Relaxed structures from a DFT study of Al(CH3)Br adsorbed on W(110)

They can include metastable forms and reference structures, such as a clean host or a free molecule. Learned potentials proposed many of the starting structures, and made any amorphous part.

A slab (AlBrCH3W64), relaxed in rev-vdW-DF2 with the first 32 atoms held:
70
Lattice="10.9878 0 0 -3.6626 10.3594 0 0 0 25" pbc="T T F"
W 0 0 6
W 2.747 0 6
W 5.494 0 6
W 8.241 0 6
W -0.916 2.59 6
W 1.831 2.59 6
W 4.578 2.59 6
W 7.325 2.59 6
W -1.831 5.18 6
W 0.916 5.18 6
W 3.663 5.18 6
W 6.41 5.18 6
W -2.747 7.769 6
W 0 7.769 6
W 2.747 7.769 6
W 5.494 7.769 6
W 0.916 1.295 8.243
W 3.663 1.295 8.243
W 6.41 1.295 8.243
W 9.156 1.295 8.243
W 0 3.885 8.243
W 2.747 3.885 8.243
W 5.494 3.885 8.243
W 8.241 3.885 8.243
W -0.916 6.475 8.243
W 1.831 6.475 8.243
W 4.578 6.475 8.243
W 7.325 6.475 8.243
W -1.831 9.064 8.243
W 0.916 9.064 8.243
W 3.663 9.064 8.243
W 6.41 9.064 8.243
W 5.487 0.006 10.491
W 8.237 0.002 10.491
W 1.835 2.603 10.498
W 4.578 2.597 10.487
W 7.327 2.589 10.487
W 10.066 2.583 10.484
W -1.824 5.174 10.495
W 0.916 5.176 10.499
W 3.655 5.187 10.494
W 6.412 5.18 10.483
W -2.743 7.764 10.49
W 0.005 7.767 10.491
W 2.747 7.787 10.475
W 5.493 7.763 10.49
W 7.316 10.345 10.464
W -0.917 10.35 10.478
W 0.868 1.254 12.636
W 4.588 6.479 12.639
W 6.414 9.079 12.645
W 3.679 1.302 12.693
W 6.41 1.298 12.659
W 9.148 1.305 12.666
W -0.023 3.862 12.713
W 2.81 3.868 12.71
W 5.503 3.889 12.653
W 8.248 3.891 12.658
W -0.96 6.502 12.656
W 1.82 6.505 12.673
W 7.325 6.475 12.662
W -1.815 9.073 12.669
W 0.915 9.07 12.658
W 3.665 9.065 12.651
Al 2.117 1.988 14.816
Br 1.482 4.951 14.829
C 2.035 2.02 16.774
H 1.048 2.356 17.126
H 2.206 1.004 17.161
H 2.803 2.684 17.198

A slab (AlBrCH3W64), relaxed in rev-vdW-DF2 with the first 32 atoms held:
70
Lattice="10.9878 0 0 -3.6626 10.3594 0 0 0 25" pbc="T T F"
W 0 0 6
W 2.747 0 6
W 5.494 0 6
W 8.241 0 6
W -0.916 2.59 6
W 1.831 2.59 6
W 4.578 2.59 6
W 7.325 2.59 6
W -1.831 5.18 6
W 0.916 5.18 6
W 3.663 5.18 6
W 6.41 5.18 6
W -2.747 7.769 6
W 0 7.769 6
W 2.747 7.769 6
W 5.494 7.769 6
W 0.916 1.295 8.243
W 3.663 1.295 8.243
W 6.41 1.295 8.243
W 9.156 1.295 8.243
W 0 3.885 8.243
W 2.747 3.885 8.243
W 5.494 3.885 8.243
W 8.241 3.885 8.243
W -0.916 6.475 8.243
W 1.831 6.475 8.243
W 4.578 6.475 8.243
W 7.325 6.475 8.243
W -1.831 9.064 8.243
W 0.916 9.064 8.243
W 3.663 9.064 8.243
W 6.41 9.064 8.243
W 2.743 -0.001 10.489
W 10.98 0.006 10.497
W -0.913 2.591 10.488
W 1.82 2.585 10.477
W 4.569 2.595 10.498
W 7.321 2.593 10.489
W -1.825 5.187 10.463
W 0.924 5.175 10.493
W 3.673 5.173 10.507
W 6.401 5.186 10.498
W -2.747 7.774 10.489
W 0.003 7.768 10.487
W 2.754 7.764 10.493
W 5.495 7.782 10.477
W 1.827 10.352 10.463
W 4.578 10.357 10.488
W 3.65 1.288 12.65
W -0.925 6.463 12.645
W 7.327 6.489 12.65
W 0.923 9.077 12.645
W 0.905 1.299 12.654
W 6.372 1.25 12.652
W 9.134 1.311 12.711
W 0.014 3.881 12.663
W 2.728 3.877 12.683
W 8.271 3.936 12.651
W 1.782 6.509 12.658
W 4.579 6.496 12.683
W -1.836 9.068 12.66
W 3.671 9.053 12.663
W 6.402 9.073 12.653
W 5.573 3.829 12.755
Al 7.359 2.568 14.733
Br 4.17 4.822 14.781
C 7.362 2.587 16.695
H 8.146 1.921 17.087
H 6.394 2.247 17.091
H 7.555 3.603 17.072
